Relaxed structures from a DFT study of the aqueous equilibrium [In(OH)(H2O)5]²⁺ ⇌ [In(OH)2(H2O)4]⁺ + H⁺

They can include metastable forms and fragments. Learned potentials proposed many of the starting structures.

A dissolved species (11 H, 1 In and 6 O atoms, charge +2, singlet), relaxed in B3LYP-D4 in a continuum of water:
18
pbc="F F F"
In 0.277 0.084 0.02
O 1.238 -1.485 1.304
O -1.182 1.384 -1.101
O 2.032 1.045 -0.399
O -0.182 1.196 1.912
O -1.572 -1.02 0.574
O 0.377 -1.37 -1.689
H 1.704 -1.132 2.083
H 1.888 -2.037 0.835
H -1.231 2.297 -0.766
H -0.995 1.462 -2.053
H 1.85 1.815 -0.959
H -1.127 1.295 2.125
H 0.201 2.089 1.958
H -2.29 -0.957 -0.08
H -1.44 -1.969 0.742
H -0.48 -1.623 -2.076
H 0.931 -1.074 -2.432

A dissolved species (13 H, 1 In and 7 O atoms, charge +2, singlet), relaxed in B3LYP-D4 in a continuum of water:
21
pbc="F F F"
In -0.224 0.082 -0.146
O -1.571 -1.539 0.919
O -0.622 -1.666 -1.593
O -1.771 1.139 -0.962
O 1.502 -1.026 0.653
O -0.476 0.775 2.06
O 1.111 1.994 0.269
O 1.158 0.293 -2.045
H 0.754 0.873 -2.712
H -0.831 -2.503 -1.147
H 2.047 1.791 0.431
H -1.381 -1.677 1.862
H -1.384 0.729 2.403
H -1.936 1.931 -0.428
H 1.508 -1.1 1.624
H -2.516 -1.313 0.878
H -0.199 1.703 2.156
H 1.585 -1.935 0.313
H 1.111 2.609 -0.485
H 2.022 0.692 -1.851
H 0.113 -1.85 -2.2

A dissolved species (11 H, 1 In and 6 O atoms, charge +2, singlet), relaxed in B3LYP-D4 in a continuum of water:
18
pbc="F F F"
In 0.216 -0.023 -0.299
O -0.313 1.781 -1.511
O -1.358 -1.114 -1.456
O 1.778 -0.513 -1.524
O -1.528 0.574 0.953
O 0.312 -1.727 1.176
O 1.399 1.296 1.082
H -1.251 1.852 -1.759
H -0.081 2.632 -1.1
H -1.022 -1.857 -1.987
H -2.101 -1.468 -0.936
H 2.268 -1.254 -1.135
H -1.531 0.209 1.855
H -1.648 1.535 1.049
H 1.117 -1.726 1.724
H 0.278 -2.606 0.759
H 1.112 1.297 2.012
H 2.354 1.11 1.096

A dissolved species (9 H, 1 In and 5 O atoms, charge +2, singlet), relaxed in B3LYP-D4 in a continuum of water:
15
pbc="F F F"
In 0.135 0.488 -0.033
O 1.108 0.279 1.955
O 1.613 -0.98 -0.668
O -0.77 0.146 -2.04
O -1.604 -0.506 0.825
O 0.405 2.484 -0.111
H -1.451 0.797 -2.287
H 0.94 -0.555 2.428
H -1.435 -1.028 1.631
H 0.104 2.818 -0.971
H 1.34 -1.575 -1.39
H -2.093 -1.087 0.214
H -1.174 -0.73 -2.176
H 1.982 -1.544 0.036
H 0.9 0.992 2.585

A dissolved species with 12 outer waters (35 H, 1 In and 18 O atoms, charge +2, singlet), relaxed in B3LYP-D4 in a continuum of water:
54
pbc="F F F"
In 0.644 0.85 -0.086
O 1.423 0.132 1.892
O -0.54 1.58 -1.791
O 2.61 1.13 -0.775
O 0.377 2.886 0.74
O -1.269 0.196 0.781
O 0.742 -1.125 -1.201
H 0.844 -0.604 2.247
H 2.339 -0.234 1.738
H -0.889 2.498 -1.706
H -0.264 1.376 -2.722
H 2.887 2.054 -0.689
H 0.309 2.862 1.732
H -0.425 3.329 0.362
H -1.982 -0.044 0.126
H -1.145 -0.565 1.408
H -0.101 -1.326 -1.69
H 1.412 -0.999 -1.924
O 2.289 -3.001 0.143
H 1.673 -2.428 -0.368
H 2.665 -3.617 -0.505
O -3.96 2.36 -0.688
H -4.398 2.34 0.177
H -3.689 1.428 -0.856
O 0.202 0.555 -4.141
H 0.22 0.986 -5.008
H 1.13 0.288 -3.932
O -1.38 -1.321 -2.87
H -1.569 -2.137 -3.357
H -0.936 -0.714 -3.506
O -1.402 -1.539 5.145
H -0.79 -1.099 5.756
H -2.227 -1.034 5.225
O -3.138 -0.287 -1.058
H -3.814 -0.951 -0.856
H -2.6 -0.662 -1.8
O -0.443 -1.62 2.572
H -0.186 -2.555 2.367
H -0.787 -1.603 3.497
O 2.541 -0.233 -3.008
H 2.748 0.386 -2.245
H 3.372 -0.646 -3.282
O 0.495 -4.089 1.929
H 1.164 -3.798 1.262
H -0.122 -4.654 1.439
O 3.775 -0.702 0.924
H 3.424 -1.56 0.603
H 3.527 -0.049 0.222
O -1.675 3.793 -0.761
H -1.831 4.702 -1.058
H -2.564 3.354 -0.691
O 0.585 2.399 3.364
H 0.958 1.539 3.077
H -0.225 2.174 3.847

A dissolved species with 12 outer waters (35 H, 1 In and 18 O atoms, charge +2, singlet), relaxed in B3LYP-D4 in a continuum of water:
54
pbc="F F F"
In 0.504 -0.745 0.682
O 1.575 -2.051 2.181
O -0.81 0.343 -0.765
O 2.264 0.344 0.35
O -0.259 0.453 2.376
O -1.167 -2.118 1.091
O 1.107 -2.155 -0.945
H 2.501 -1.691 2.298
H 1.668 -2.972 1.885
H -1.401 1.034 -0.353
H -0.287 0.805 -1.479
H 2.081 1.303 0.268
H -1.242 0.313 2.473
H -0.161 1.43 2.201
H -1.855 -2.01 0.377
H -0.882 -3.074 1.03
H 0.373 -2.643 -1.406
H 1.646 -1.677 -1.619
O -2.4 2.132 0.432
H -1.71 2.665 0.901
H -2.923 2.753 -0.097
O 3.41 5.056 -0.676
H 4.223 4.78 -1.129
H 3.074 5.793 -1.211
O 2.661 -0.298 -2.182
H 2.689 -0.016 -1.217
H 3.578 -0.358 -2.489
O -0.972 -3.586 -1.896
H -1.046 -3.921 -2.802
H -1.754 -3.009 -1.742
O -5.217 -0.822 -0.206
H -5.106 -0.343 0.632
H -5.657 -0.187 -0.792
O -0.183 3.049 1.683
H -0.038 3.78 2.302
H 0.492 3.145 0.956
O -2.744 -1.669 -1.029
H -2.21 -0.863 -1.185
H -3.652 -1.36 -0.792
O 1.582 3.027 -0.314
H 2.233 3.747 -0.489
H 1.269 2.706 -1.186
O 0.744 1.579 -2.555
H 1.491 0.937 -2.645
H 0.443 1.789 -3.452
O 3.824 -0.639 2.248
H 4.62 -1.03 1.857
H 3.366 -0.152 1.501
O -0.515 -4.676 0.63
H 0.426 -4.872 0.756
H -0.616 -4.518 -0.335
O -2.958 0.23 2.346
H -2.973 0.889 1.617
H -3.106 -0.627 1.916

A dissolved species with 12 outer waters (37 H, 1 In and 19 O atoms, charge +2, singlet), relaxed in B3LYP-D4 in a continuum of water:
57
pbc="F F F"
In -0.558 -0.241 0.356
O -2.232 -1.565 1.297
O -1.493 -1.681 -1.238
O -1.891 1.135 -0.474
O 0.872 -1.654 1.157
O -0.935 0.584 2.546
O 1.062 1.348 0.813
O 0.906 -0.358 -1.524
H 0.558 0.318 -2.153
H -2.058 -2.269 -0.711
H 1.946 1.005 0.542
H -2.115 -1.952 2.204
H -1.839 0.39 2.84
H -1.797 2.015 -0.056
H 0.87 -1.664 2.15
H -3.064 -1.032 1.279
H -0.803 1.566 2.704
H 0.773 -2.6 0.828
H 0.937 2.132 0.22
H 1.82 -0.073 -1.275
H -0.842 -2.263 -1.705
O 0.609 -2.978 -2.345
H 0.674 -3.24 -3.294
H 0.976 -2.072 -2.259
O 0.733 -3.807 -4.961
H 1.587 -3.642 -5.391
H 0.085 -3.362 -5.53
O 0.73 3.393 -0.999
H 1.474 3.929 -1.311
H 0.386 2.894 -1.779
O -1.756 -2.774 3.67
H -2.366 -2.566 4.394
H -0.907 -2.341 3.914
O 3.286 0.466 -0.503
H 3.978 -0.166 -0.257
H 3.739 1.23 -0.941
O 0.577 -1.314 3.803
H 0.133 -0.465 3.569
H 1.269 -1.106 4.448
O 4.425 2.617 -1.73
H 3.981 2.826 -2.568
H 4.347 3.429 -1.204
O 0.634 -4.071 0.143
H 0.69 -3.829 -0.814
H 1.409 -4.627 0.316
O -1.487 3.847 0.498
H -2.049 4.601 0.264
H -0.691 3.901 -0.082
O -0.723 3.184 3.004
H -0.982 3.549 2.119
H 0.188 3.482 3.148
O -0.507 1.661 -2.692
H -1 1.782 -3.517
H -1.176 1.479 -1.969
O -4.153 0.286 0.747
H -4.825 0.004 0.109
H -3.407 0.659 0.201

A dissolved species with 12 outer waters (37 H, 1 In and 19 O atoms, charge +2, singlet), relaxed in B3LYP-D4 in a continuum of water:
57
pbc="F F F"
In 0.062 -0.47 -0.427
O -1.843 -1.834 -0.085
O -0.013 -2.074 -2.141
O -0.921 0.809 -1.756
O 1.182 -1.767 0.876
O -1.109 0.357 1.381
O 1.337 1.291 0.5
O 2.027 -0.453 -1.73
H 1.777 0.006 -2.571
H -0.396 -2.953 -1.913
H 2.277 1.332 0.194
H -2.005 -1.955 0.89
H -1.995 0.778 1.253
H -0.794 1.719 -1.417
H 0.929 -1.691 1.839
H -2.6 -1.324 -0.459
H -0.634 0.847 2.08
H 1.149 -2.747 0.651
H 0.889 2.117 0.178
H 2.776 0.061 -1.346
H 0.888 -2.243 -2.459
O 0.774 0.732 -3.838
H 1.027 1.634 -4.083
H 0.061 0.834 -3.145
O -0.183 3.281 -0.484
H -0.935 3.582 0.092
H 0.161 4.075 -0.918
O 4.934 3.158 -1.939
H 4.588 4.03 -1.691
H 4.733 3.077 -2.885
O -2.089 -2.326 2.559
H -2.16 -3.277 2.732
H -1.224 -2.058 2.943
O -3.407 0.039 -1.352
H -2.51 0.395 -1.638
H -3.97 0.004 -2.139
O -2.332 3.931 1.027
H -2.115 4.086 1.959
H -2.833 3.082 1.019
O -1.236 -4.28 -1.075
H -1.728 -3.535 -0.657
H -1.892 -4.885 -1.452
O 0.443 -1.472 3.429
H 0.607 -0.507 3.544
H 0.973 -1.923 4.103
O 1.076 -4.36 0.395
H 0.265 -4.492 -0.151
H 1.81 -4.667 -0.159
O 0.808 1.222 3.181
H 1.233 1.376 2.305
H 0.949 2.022 3.709
O -3.548 1.464 0.916
H -4.276 1.2 1.5
H -3.69 0.988 0.057
O 3.864 1.129 -0.476
H 4.574 0.765 0.074
H 4.264 1.87 -1
